Relaxed crystal structures

CaY3Mn4Si4 (P4mm), relaxed in r2SCAN:
{"group": "P4mm", "cell": {"a": 4.051, "c": 14.334}, "sites": [["Ca", "1a", 0, 0, 0], ["Y", "1a", 0, 0, 0.503], ["Y", "1b", 0.5, 0.5, 0.1612], ["Y", "1b", 0.5, 0.5, 0.6568], ["Mn", "2c", 0.5, 0, 0.3311], ["Mn", "2c", 0.5, 0, 0.8283], ["Si", "1a", 0, 0, 0.2218], ["Si", "1a", 0, 0, 0.7179], ["Si", "1b", 0.5, 0.5, 0.4405], ["Si", "1b", 0.5, 0.5, 0.9349]]}

La3MnSi6 (Cmcm), relaxed in r2SCAN:
{"group": "Cmcm", "cell": {"a": 4.316, "b": 45.5, "c": 4.256}, "sites": [["La", "4c", 0, 0.1921, 0.25], ["La", "4c", 0, 0.8845, 0.25], ["La", "4c", 0, 0.4618, 0.25], ["Mn", "4c", 0, 0.7501, 0.25], ["Si", "4c", 0, 0.2795, 0.25], ["Si", "4c", 0, 0.3336, 0.25], ["Si", "4c", 0, 0.6412, 0.25], ["Si", "4c", 0, 0.5892, 0.25], ["Si", "4c", 0, 0.0644, 0.25], ["Si", "4c", 0, 0.0127, 0.25]]}

Na5Ba2MnSi2 (Amm2), relaxed in r2SCAN:
{"group": "Amm2", "cell": {"a": 4.279, "b": 4.497, "c": 70.776}, "sites": [["Mn", "2b", 0.5, 0, 0.0005], ["Mn", "2a", 0, 0, 0.5], ["Si", "2a", 0, 0, 0.9814], ["Ba", "2b", 0.5, 0, 0.4618], ["Si", "2b", 0.5, 0, 0.52], ["Ba", "2a", 0, 0, 0.0375], ["Ba", "2b", 0.5, 0, 0.5778], ["Si", "2a", 0, 0, 0.0937], ["Si", "2b", 0.5, 0, 0.1121], ["Ba", "2a", 0, 0, 0.6299], ["Na", "2b", 0.5, 0, 0.169], ["Na", "2a", 0, 0, 0.6961], ["Na", "2b", 0.5, 0, 0.2247], ["Na", "2a", 0, 0, 0.753], ["Na", "2b", 0.5, 0, 0.2815], ["Na", "2a", 0, 0, 0.8097], ["Na", "2b", 0.5, 0, 0.3381], ["Na", "2a", 0, 0, 0.8664], ["Na", "2b", 0.5, 0, 0.3951], ["Na", "2a", 0, 0, 0.9222]]}

K4Ba2MnSi2 (Amm2), relaxed in r2SCAN:
{"group": "Amm2", "cell": {"a": 4.337, "b": 4.548, "c": 89.834}, "sites": [["Mn", "2b", 0.5, 0, 0.0004], ["Mn", "2a", 0, 0, 0.5002], ["Si", "2a", 0, 0, 0.9856], ["Ba", "2b", 0.5, 0, 0.4704], ["Si", "2b", 0.5, 0, 0.5157], ["Ba", "2a", 0, 0, 0.0292], ["Ba", "2b", 0.5, 0, 0.5606], ["Si", "2a", 0, 0, 0.0729], ["Si", "2b", 0.5, 0, 0.0875], ["Ba", "2a", 0, 0, 0.6012], ["K", "2b", 0.5, 0, 0.1432], ["K", "2a", 0, 0, 0.6836], ["K", "2b", 0.5, 0, 0.224], ["K", "2a", 0, 0, 0.7651], ["K", "2b", 0.5, 0, 0.3056], ["K", "2a", 0, 0, 0.8466], ["K", "2b", 0.5, 0, 0.3872], ["K", "2a", 0, 0, 0.9278]]}

K5Ba2MnSi2 (Amm2), relaxed in r2SCAN:
{"group": "Amm2", "cell": {"a": 4.35, "b": 4.556, "c": 104.315}, "sites": [["Mn", "2b", 0.5, 0, 0.0005], ["Mn", "2a", 0, 0, 0.5003], ["Si", "2a", 0, 0, 0.9878], ["Ba", "2b", 0.5, 0, 0.4747], ["Si", "2b", 0.5, 0, 0.5136], ["Ba", "2a", 0, 0, 0.0253], ["Ba", "2b", 0.5, 0, 0.5523], ["Si", "2a", 0, 0, 0.0628], ["Si", "2b", 0.5, 0, 0.0754], ["Ba", "2a", 0, 0, 0.5871], ["K", "2b", 0.5, 0, 0.1228], ["K", "2a", 0, 0, 0.6575], ["K", "2b", 0.5, 0, 0.1923], ["K", "2a", 0, 0, 0.7277], ["K", "2b", 0.5, 0, 0.2626], ["K", "2a", 0, 0, 0.798], ["K", "2b", 0.5, 0, 0.333], ["K", "2a", 0, 0, 0.8683], ["K", "2b", 0.5, 0, 0.4032], ["K", "2a", 0, 0, 0.9381]]}

Rb5Ba2MnSi2 (Amm2), relaxed in r2SCAN:
{"group": "Amm2", "cell": {"a": 4.414, "b": 4.623, "c": 113.145}, "sites": [["Mn", "2b", 0.5, 0, 0.0003], ["Mn", "2a", 0, 0, 0.5002], ["Si", "2a", 0, 0, 0.9888], ["Ba", "2b", 0.5, 0, 0.4771], ["Si", "2b", 0.5, 0, 0.5123], ["Ba", "2a", 0, 0, 0.0228], ["Ba", "2b", 0.5, 0, 0.5472], ["Si", "2a", 0, 0, 0.0566], ["Si", "2b", 0.5, 0, 0.0683], ["Ba", "2a", 0, 0, 0.5786], ["Rb", "2b", 0.5, 0, 0.1136], ["Rb", "2a", 0, 0, 0.6499], ["Rb", "2b", 0.5, 0, 0.1864], ["Rb", "2a", 0, 0, 0.7226], ["Rb", "2b", 0.5, 0, 0.2592], ["Rb", "2a", 0, 0, 0.7954], ["Rb", "2b", 0.5, 0, 0.332], ["Rb", "2a", 0, 0, 0.8683], ["Rb", "2b", 0.5, 0, 0.4048], ["Rb", "2a", 0, 0, 0.9412]]}
